Relaxed surfaces of SnBe3Hg4Te8 (P-4)

Miller indices refer to the conventional cell with roughly a = 6.2 Å, c = 12.3 Å. A slab's termination, or an adsorbate's site, needn't be the most stable one. Unless it was free, the lattice is the bulk crystal's, which may come from another functional.

A (001) slab (3 Be, 4 Hg, 1 Sn and 8 Te atoms), relaxed in r2SCAN+rVV10 with the first 6 atoms held:
16
Lattice="6.2103 0 0 0 6.2103 0 0 0 26.9539" pbc="T T F"
Te 4.682 1.849 12.019
Te 1.528 4.362 12.019
Hg 0 0 13.477
Be 3.105 3.105 13.477
Te 1.849 1.528 14.935
Te 4.362 4.682 14.935
Sn 0 0 7.442
Te 1.438 1.798 9.049
Te 4.772 4.413 9.049
Hg 3.105 0 10.54
Be 0 3.105 10.584
Be 3.105 0 16.413
Hg 0 3.105 16.436
Te 4.76 1.08 17.946
Te 1.45 5.131 17.946
Hg 3.105 3.105 18.224

A (001) slab (3 Be, 4 Hg, 1 Sn and 8 Te atoms), relaxed in r2SCAN+rVV10 with the first 6 atoms held:
16
Lattice="6.2103 0 0 0 6.2103 0 0 0 25.0059" pbc="T T F"
Hg 0 0 11.529
Be 3.105 3.105 11.529
Te 1.849 1.528 12.987
Te 4.362 4.682 12.987
Hg 0 3.105 14.445
Be 3.105 0 14.453
Te 0.858 1.127 7.18
Te 5.352 5.083 7.18
Hg 3.105 0 8.589
Be 0 3.105 8.646
Te 4.622 1.914 10.076
Te 1.588 4.296 10.076
Te 4.435 1.432 15.952
Te 1.775 4.778 15.952
Sn 0 0 17.617
Hg 3.105 3.105 18.993

A (102) slab (9 Be, 12 Hg, 3 Sn and 24 Te atoms), relaxed in r2SCAN+rVV10 with the first 16 atoms held:
48
Lattice="6.2103 0 0 0 17.7454 0 0 0 26.1133" pbc="T T F"
Te 1.449 0.212 11.575
Hg 3.105 15.66 11.815
Hg 3.105 2.532 11.991
Be 3.105 11.404 11.991
Te 1.849 9.26 12.097
Te 1.528 13.325 12.114
Te 1.778 5.082 12.172
Be 3.105 7.142 12.162
Te 4.682 11.566 13.909
Be 0 13.493 14.038
Te 4.761 15.468 14.116
Sn 0 0.358 14.209
Hg 0 9.231 14.209
Te 4.362 7.12 14.28
Hg 0 4.975 14.386
Te 4.432 2.764 14.538
Te 2.336 4.803 6.461
Te 1.582 9.598 7.45
Te 1.857 13.688 7.539
Te 1.52 0.04 7.576
Hg 2.867 2.516 7.849
Hg 2.819 7.086 7.878
Be 2.778 15.824 8.238
Be 2.706 11.561 8.283
Be 0.094 0.282 9.544
Sn 0.348 4.946 9.515
Te 4.772 16.036 9.537
Hg 0.018 13.597 9.668
Te 4.995 2.398 9.812
Hg 0.122 9.242 9.817
Te 4.416 11.436 9.923
Te 4.548 7.035 10.187
Te 1.321 13.596 16.123
Hg 3.212 11.483 16.322
Be 3.079 7.092 16.436
Te 1.863 4.91 16.547
Te 1.574 9.073 16.542
Hg 3.278 15.636 16.518
Te 1.937 0.554 16.607
Be 3.124 2.744 16.629
Be 5.812 9.251 17.86
Hg 5.809 0.383 18.122
Hg 5.754 4.985 18.072
Te 4.446 7.389 18.438
Te 4.779 11.269 18.638
Te 4.367 2.691 18.71
Sn 0.459 13.493 18.884
Te 4.678 15.666 18.902

A (110) slab (9 Be, 12 Hg, 3 Sn and 24 Te atoms), relaxed in r2SCAN+rVV10 with the first 16 atoms held:
48
Lattice="8.7827 0 0 0 12.6739 0 0 0 25.6837" pbc="T T F"
Te 4.618 7.795 11.531
Te 4.158 1.948 11.637
Be 2.196 3.413 11.724
Hg 6.587 3.421 11.724
Hg 2.196 9.253 11.724
Be 6.587 9.261 11.724
Te 0.233 1.948 11.81
Te 8.556 7.795 11.916
Te 2.003 4.879 13.693
Te 6.673 10.726 13.686
Hg 0 0 13.919
Sn 4.391 0 13.919
Be 0 6.337 13.919
Hg 4.391 6.337 13.919
Te 6.779 4.879 14.146
Te 2.109 10.726 14.152
Te 8.434 2.384 6.624
Te 4.62 1.779 7.068
Te 0.281 8.023 7.113
Te 4.125 7.712 7.519
Hg 2.138 2.982 7.648
Be 6.503 3.14 7.735
Hg 6.584 8.937 7.957
Be 2.205 9.06 8.063
Sn 8.738 0.279 9.224
Te 6.399 4.921 9.319
Hg 4.458 0.185 9.365
Hg 0.056 6.424 9.428
Be 4.366 6.332 9.534
Te 2.234 10.992 9.451
Te 2.379 4.873 9.775
Te 6.598 10.975 9.916
Te 0.207 7.819 15.884
Te 8.504 1.761 16.163
Te 4.52 1.966 16.243
Hg 2.036 3.438 16.155
Be 6.561 3.37 16.177
Be 2.117 9.332 16.154
Hg 6.704 9.469 16.209
Te 4.211 7.953 16.285
Be 4.315 5.991 17.641
Hg 4.402 12.237 17.684
Hg 0.013 5.849 17.852
Te 2.072 10.794 18.132
Te 6.308 4.716 18.205
Te 2.463 4.825 18.6
Te 6.711 10.97 18.558
Sn 0.101 0.223 18.674

A (111) slab (9 Be, 12 Hg, 3 Sn and 24 Te atoms), relaxed in r2SCAN+rVV10 with the first 16 atoms held:
48
Lattice="8.7827 0 0 4.3913 13.4131 0 0 0 26.3019" pbc="T T F"
Te 6.395 1.809 11.289
Te 2.388 1.661 11.717
Be 4.391 3.112 11.981
Hg 8.783 3.112 11.981
Te 8.55 11.688 12.537
Te 4.624 11.631 12.7
Be 6.587 13.044 13.098
Hg 10.978 13.052 13.101
Te 11.065 7.336 13.197
Te 6.501 7.183 13.638
Hg 4.391 9.1 14.055
Sn 8.783 9.1 14.055
Te 4.618 3.834 14.351
Te 8.556 3.708 14.714
Hg 2.196 5.149 15.01
Be 6.587 5.157 15.013
Te 1.927 3.042 7.173
Te 6.965 2.831 7.522
Hg 4.413 3.705 8.133
Te 9.119 12.981 8.114
Be 8.915 3.924 8.436
Te 12.999 12.885 8.453
Hg 2.367 0.798 8.952
Be 6.602 0.873 9.004
Te 6.586 9.132 9.185
Te 11.053 8.863 9.517
Hg 8.856 10.812 9.79
Sn 4.391 10.614 10.018
Te 9.014 5.465 10.263
Te 4.233 5.183 10.562
Be 2.323 6.723 10.84
Hg 6.534 6.843 10.84
Te 2.005 0.345 15.418
Te 6.808 0.151 15.889
Hg 4.396 1.74 16.22
Be 8.784 1.661 16.157
Be 11.168 11.304 16.676
Hg 7.026 11.355 16.653
Te 4.392 9.926 16.771
Te 6.736 6.232 17.218
Te 9.307 10.002 17.229
Te 2.031 6.037 17.674
Be 2.248 3.765 18.301
Hg 6.609 3.703 18.369
Te 9.07 2.326 18.466
Sn 4.452 7.403 18.548
Te 4.164 2.453 18.916
Hg 6.698 9.651 19.819
